Relaxed point defects in Hf3GaN (Cmcm)

Each is one defect in a periodic cell, named by the atoms that it adds and removes. Nearby atoms may have rearranged, and its site needn't be the most stable one. Unless it was free, the lattice is the bulk crystal's, which may come from another functional.

One interstitial He atom (Ga10HeHf30N10), relaxed in r2SCAN with the lattice free:
51
Lattice="0 0.011 8.7129 8.3409 -5.6543 -0.007 16.6818 0 0" pbc="T T T"
He 11.686 -3.3 0.075
Hf 5.023 -1.47 0.376
Hf 8.392 -1.462 0.386
Hf 14.981 -1.462 0.386
Hf 18.349 -1.47 0.376
Hf 11.686 -1.337 0.46
Hf 8.342 -5.118 2.139
Hf 15.03 -5.118 2.139
Hf 18.362 -5.035 2.146
Hf 21.693 -5.035 2.146
Ga 6.711 -2.864 2.143
Ga 16.662 -2.864 2.143
Ga 20.027 -2.844 2.149
Hf 11.686 -5.178 2.172
Ga 10.016 -2.927 2.165
Ga 13.356 -2.927 2.165
Hf 11.686 -1.435 3.837
Hf 5.026 -1.467 3.913
Hf 18.346 -1.467 3.913
Hf 8.377 -1.45 3.893
Hf 14.995 -1.45 3.893
N 18.368 -5.646 4.317
N 21.686 -5.646 4.317
N 3.345 -0.026 4.344
N 6.695 -0.016 4.323
N 16.678 -0.016 4.323
Hf 6.681 -4.211 4.736
Hf 10.005 -4.233 4.747
Hf 13.368 -4.233 4.747
Hf 16.691 -4.211 4.736
Hf 20.027 -4.198 4.754
Ga 11.686 -2.751 6.356
Ga 5.026 -2.772 6.492
Ga 8.347 -2.77 6.481
Ga 15.025 -2.77 6.481
Ga 18.347 -2.772 6.492
Hf 3.345 -0.56 6.518
Hf 6.703 -0.581 6.491
Hf 10.042 -0.562 6.507
Hf 13.331 -0.562 6.507
Hf 16.669 -0.581 6.491
Hf 9.924 -4.251 8.216
Hf 13.448 -4.251 8.216
Hf 6.673 -4.202 8.248
Hf 16.699 -4.202 8.248
Hf 20.027 -4.152 8.249
N 11.686 -5.628 8.692
N 18.36 -5.612 8.682
N 21.694 -5.612 8.682
N 6.71 -0.02 8.673
N 16.662 -0.02 8.673
